Relaxed structures: Fm-3m TiN(100) on F-43m LiZnP(110)

8 cells of TiN(100) on 3 of LiZnP(110), with [011] along [001]; the film is strained by +0.8% and −5.0% in the plane and +0.8% along its normal. The learned potential PET-MAD placed the film on the substrate, for up to three pairs of terminations. DFT then relaxed up to 6 Å on each side of the interface, with the rest of the substrate held and the rest of the film rigid, and the same atoms of each slab alone.

The interface (33 Li, 48 N, 33 P, 48 Ti and 33 Zn atoms), relaxed in r2SCAN+rVV10:
195
Lattice="0 5.6894 0 -12.0691 0 0 0 0 48" pbc="T T F"
Li -12.067 5.625 7.23
Li -8.044 5.625 7.23
Li -4.021 5.625 7.23
P -10.056 1.413 7.421
P -6.033 1.413 7.421
P -2.01 1.413 7.421
Zn -8.046 2.505 7.863
Zn -4.023 2.505 7.863
Zn 0 2.505 7.863
Zn -10.056 0.046 9.417
Zn -6.033 0.046 9.417
Zn -2.01 0.046 9.417
P -8.045 4.304 9.416
P -4.022 4.304 9.416
P 0.001 4.304 9.416
Li -10.057 2.892 9.519
Li -6.034 2.892 9.519
Li -2.011 2.892 9.519
P -10.057 1.417 11.473
P -6.034 1.417 11.473
P -2.011 1.417 11.473
Zn -8.046 2.832 11.467
Zn -4.023 2.832 11.467
Zn 0 2.832 11.467
Li -12.067 5.682 11.457
Li -8.044 5.682 11.457
Li -4.021 5.682 11.457
Zn -10.058 0 13.462
Zn -6.035 0 13.462
Zn -2.011 0 13.462
Li -10.058 2.845 13.462
Li -6.035 2.845 13.462
Li -2.011 2.845 13.462
P -8.046 4.267 13.462
P -4.023 4.267 13.462
P 0 4.267 13.462
Li -8.046 0 15.473
Li -4.023 0 15.473
Li 0 0 15.473
P -10.058 1.422 15.473
P -6.035 1.422 15.473
P -2.011 1.422 15.473
Zn -8.046 2.845 15.473
Zn -4.023 2.845 15.473
Zn 0 2.845 15.473
Zn -10.058 0 17.485
Zn -6.035 0 17.485
Zn -2.011 0 17.485
Li -10.058 2.845 17.485
Li -6.035 2.845 17.485
Li -2.011 2.845 17.485
P -8.046 4.267 17.485
P -4.023 4.267 17.485
P 0 4.267 17.485
Li -8.046 0 19.497
Li -4.023 0 19.497
Li 0 0 19.497
P -10.058 1.422 19.497
P -6.035 1.422 19.497
P -2.011 1.422 19.497
Zn -8.046 2.845 19.497
Zn -4.023 2.845 19.497
Zn 0 2.845 19.497
Zn -10.058 0 21.508
Zn -6.035 0 21.508
Zn -2.011 0 21.508
Li -10.058 2.845 21.508
Li -6.035 2.845 21.508
Li -2.011 2.845 21.508
P -8.046 4.267 21.508
P -4.023 4.267 21.508
P 0 4.267 21.508
Li -8.049 0.027 23.479
P -10.069 1.423 23.492
P -6.03 1.423 23.49
P -2.013 1.415 23.519
Zn -8.05 2.839 23.495
Zn -4.013 2.837 23.514
Zn -0.014 2.839 23.518
Li -4.013 5.682 23.528
Li -0.015 5.678 23.534
Li -10.074 2.909 25.432
Li -6.033 2.912 25.424
Zn -10.045 0.031 25.501
Zn -6.055 0.03 25.498
Li -2.017 2.833 25.526
P -8.051 4.333 25.488
P -4.031 4.284 25.563
P -0.005 4.28 25.576
Zn -2.018 5.663 25.59
Zn -8.05 2.654 27.116
Zn -4.011 2.561 27.252
Zn -0.035 2.561 27.293
P -9.996 1.477 27.426
P -6.102 1.477 27.42
P -2.036 1.308 27.538
Li -8.037 5.59 27.828
Li -11.536 5.381 27.879
Li -4.488 5.429 27.861
N -8.018 5.373 29.92
N -8.018 2.552 30.044
N -11.081 5.37 29.971
N -4.952 5.372 29.962
Ti -9.572 1.121 30.075
Ti -6.466 1.12 30.07
N -11.059 2.552 30.114
N -4.971 2.553 30.103
Ti -3.425 1.139 30.168
Ti -0.533 1.139 30.179
N -1.981 2.573 30.191
Ti -9.536 3.946 30.188
Ti -6.496 3.946 30.183
Ti -3.468 3.961 30.248
Ti -0.495 3.959 30.247
N -1.98 5.362 30.161
N -9.524 1.119 32.177
N -6.509 1.12 32.174
N -3.492 1.121 32.213
N -0.472 1.121 32.215
Ti -11.029 2.534 32.231
Ti -8.016 2.528 32.201
Ti -5.004 2.533 32.227
N -9.522 3.969 32.179
N -6.511 3.969 32.176
N -3.498 3.969 32.223
N -0.467 3.969 32.225
Ti -11.031 5.399 32.219
Ti -8.016 5.404 32.157
Ti -5.003 5.401 32.213
Ti -1.983 2.542 32.281
Ti -1.982 5.392 32.287
Ti -9.522 1.121 34.285
Ti -6.511 1.122 34.282
Ti -3.496 1.119 34.313
Ti -0.469 1.119 34.314
Ti -9.522 3.968 34.291
Ti -6.51 3.968 34.289
Ti -3.495 3.967 34.33
Ti -0.47 3.967 34.333
N -8.016 5.389 34.338
N -11.027 2.543 34.369
N -8.016 2.544 34.352
N -5.006 2.543 34.367
N -1.982 2.542 34.393
N -11.029 5.389 34.36
N -5.005 5.389 34.358
N -1.982 5.39 34.39
N -9.524 1.121 36.458
N -6.507 1.121 36.458
N -3.489 1.121 36.458
N -0.472 1.121 36.458
Ti -11.034 2.545 36.489
Ti -8.017 2.545 36.489
Ti -4.999 2.545 36.489
Ti -1.982 2.545 36.489
N -9.524 3.966 36.458
N -6.507 3.966 36.458
N -3.489 3.966 36.458
N -0.472 3.966 36.458
Ti -11.034 5.389 36.489
Ti -8.017 5.389 36.489
Ti -4.999 5.389 36.489
Ti -1.982 5.389 36.489
Ti -9.527 1.121 38.58
Ti -6.51 1.121 38.58
Ti -3.493 1.121 38.58
Ti -0.475 1.121 38.58
N -11.034 2.543 38.601
N -8.017 2.543 38.601
N -4.999 2.543 38.601
N -1.982 2.543 38.601
Ti -9.527 3.965 38.58
Ti -6.51 3.965 38.58
Ti -3.493 3.965 38.58
Ti -0.475 3.965 38.58
N -11.034 5.388 38.601
N -8.017 5.388 38.601
N -4.999 5.388 38.601
N -1.982 5.388 38.601
Ti -11.034 2.543 40.601
Ti -8.016 2.543 40.601
Ti -4.999 2.543 40.601
Ti -1.982 2.543 40.601
Ti -11.034 5.388 40.601
Ti -8.016 5.388 40.601
Ti -4.999 5.388 40.601
Ti -1.982 5.388 40.601
N -9.524 1.122 40.805
N -6.507 1.122 40.805
N -3.489 1.122 40.805
N -0.472 1.122 40.805
N -9.524 3.966 40.805
N -6.507 3.966 40.805
N -3.489 3.966 40.805
N -0.472 3.966 40.805

The strained slab of Fm-3m TiN(100) alone (48 N and 48 Ti atoms), relaxed in r2SCAN+rVV10:
96
Lattice="0 5.6894 0 -12.0691 0 0 0 0 24" pbc="T T F"
N -11.037 2.551 6.619
N -8.02 2.551 6.619
N -5.003 2.55 6.619
N -1.985 2.55 6.619
N -11.037 5.395 6.619
N -8.02 5.395 6.619
N -5.003 5.395 6.619
N -1.985 5.395 6.619
Ti -9.529 1.128 6.808
Ti -6.512 1.128 6.808
Ti -3.494 1.128 6.808
Ti -0.477 1.128 6.808
Ti -9.529 3.973 6.808
Ti -6.511 3.973 6.808
Ti -3.494 3.973 6.808
Ti -0.477 3.973 6.808
N -9.528 1.128 8.792
N -6.511 1.128 8.792
N -3.494 1.128 8.793
N -0.477 1.128 8.792
Ti -11.037 2.551 8.836
Ti -8.02 2.551 8.836
Ti -5.003 2.551 8.836
Ti -1.985 2.551 8.836
N -9.529 3.973 8.793
N -6.511 3.973 8.792
N -3.494 3.973 8.793
N -0.477 3.973 8.793
Ti -11.037 5.395 8.836
Ti -8.02 5.395 8.836
Ti -5.003 5.395 8.836
Ti -1.985 5.395 8.836
Ti -9.528 1.129 10.889
Ti -6.511 1.128 10.889
Ti -3.494 1.128 10.889
Ti -0.476 1.128 10.889
Ti -9.528 3.973 10.889
Ti -6.511 3.973 10.889
Ti -3.494 3.973 10.889
Ti -0.476 3.973 10.889
N -11.037 2.551 10.964
N -8.02 2.551 10.964
N -5.002 2.551 10.964
N -1.985 2.551 10.964
N -11.037 5.396 10.964
N -8.02 5.396 10.964
N -5.002 5.396 10.964
N -1.985 5.396 10.964
N -9.528 1.128 13.051
N -6.51 1.128 13.051
N -3.493 1.128 13.051
N -0.476 1.128 13.051
Ti -11.038 2.552 13.082
Ti -8.02 2.552 13.082
Ti -5.003 2.552 13.082
Ti -1.986 2.552 13.082
N -9.528 3.973 13.051
N -6.51 3.973 13.051
N -3.493 3.973 13.051
N -0.476 3.973 13.051
Ti -11.038 5.396 13.082
Ti -8.02 5.396 13.082
Ti -5.003 5.396 13.082
Ti -1.986 5.396 13.082
Ti -9.531 1.128 15.172
Ti -6.514 1.128 15.172
Ti -3.496 1.128 15.172
Ti -0.479 1.128 15.172
N -11.037 2.55 15.194
N -8.02 2.55 15.194
N -5.003 2.55 15.194
N -1.986 2.55 15.194
Ti -9.531 3.972 15.172
Ti -6.514 3.972 15.172
Ti -3.496 3.972 15.172
Ti -0.479 3.972 15.172
N -11.037 5.394 15.194
N -8.02 5.394 15.194
N -5.003 5.394 15.194
N -1.986 5.394 15.194
Ti -11.037 2.55 17.194
Ti -8.02 2.55 17.194
Ti -5.003 2.55 17.194
Ti -1.985 2.55 17.194
Ti -11.037 5.394 17.194
Ti -8.02 5.394 17.194
Ti -5.003 5.394 17.194
Ti -1.985 5.394 17.194
N -9.528 1.129 17.398
N -6.51 1.129 17.398
N -3.493 1.129 17.398
N -0.476 1.129 17.398
N -9.528 3.974 17.398
N -6.51 3.974 17.398
N -3.493 3.974 17.398
N -0.476 3.974 17.398
